Relaxed crystal structures

CdPd(CN)6 (Fm-3m), relaxed in r2SCAN:
{"group": "Fm-3m", "cell": {"a": 10.968}, "sites": [["Cd", "4a", 0, 0, 0], ["Pd", "4b", 0.5, 0.5, 0.5], ["C", "24e", 0.3173, 0, 0], ["N", "24e", 0.2123, 0, 0]]}

CdNi(CN)4 (I4/mmm), relaxed in r2SCAN:
{"group": "I4/mmm", "cell": {"a": 7.369, "c": 7.048}, "sites": [["Ni", "2a", 0, 0, 0], ["Cd", "2b", 0.5, 0.5, 0], ["C", "8h", 0.1758, 0.1758, 0], ["N", "8h", 0.2868, 0.2868, 0]]}

Cd(CN)2 (C2/m), relaxed in r2SCAN:
{"group": "C2/m", "cell": {"a": 8.105, "b": 3.988, "c": 5.603, "beta": 92.73}, "sites": [["Cd", "2a", 0, 0, 0], ["C", "4i", 0.2229, 0, 0.7943], ["N", "4i", 0.3641, 0, 0.7657]]}

Cu2Cd(CN)4 (C2/m), relaxed in r2SCAN:
{"group": "C2/m", "cell": {"a": 16.068, "b": 3.512, "c": 6.606, "beta": 81.96}, "sites": [["Cd", "2a", 0, 0, 0], ["Cu", "4i", 0.2979, 0, 0.5647], ["C", "4i", 0.179, 0, 0.6535], ["C", "4i", 0.3863, 0, 0.7216], ["N", "4i", 0.1148, 0, 0.7611], ["N", "4i", 0.4389, 0, 0.8268]]}

Ag2Cd(CN)4 (P2/m), relaxed in r2SCAN:
{"group": "P2/m", "cell": {"a": 9.07, "b": 3.634, "c": 6.078, "beta": 96.78}, "sites": [["Cd", "1a", 0, 0, 0], ["Ag", "1g", 0.5, 0, 0.5], ["Ag", "1e", 0.5, 0.5, 0], ["C", "2m", 0.2798, 0, 0.3882], ["N", "2m", 0.1587, 0, 0.3036], ["C", "2n", 0.2774, 0.5, 0.9003], ["N", "2n", 0.1483, 0.5, 0.8744]]}

Cd(CN)2 (P-3m1), relaxed in r2SCAN:
{"group": "P-3m1", "cell": {"a": 3.695, "c": 7.598}, "sites": [["Cd", "1a", 0, 0, 0], ["N", "2d", "1/3", "2/3", 0.1418], ["C", "2d", "1/3", "2/3", 0.2983]]}

CdAu(CN)3 (P21/m), relaxed in r2SCAN:
{"group": "P2_1/m", "cell": {"a": 13.143, "b": 3.719, "c": 5.913, "beta": 96.79}, "sites": [["Cd", "2e", 0.1555, 0.25, -0.0083], ["Au", "2e", 0.5094, 0.25, 0.725], ["C", "2e", 0.3596, 0.25, 0.7311], ["C", "2e", 0.6604, 0.25, 0.768], ["C", "2e", 0.0269, 0.25, 0.2074], ["N", "2e", 0.2738, 0.25, 0.7583], ["N", "2e", 0.7487, 0.25, 0.8184], ["N", "2e", 0.9399, 0.25, 0.2287]]}
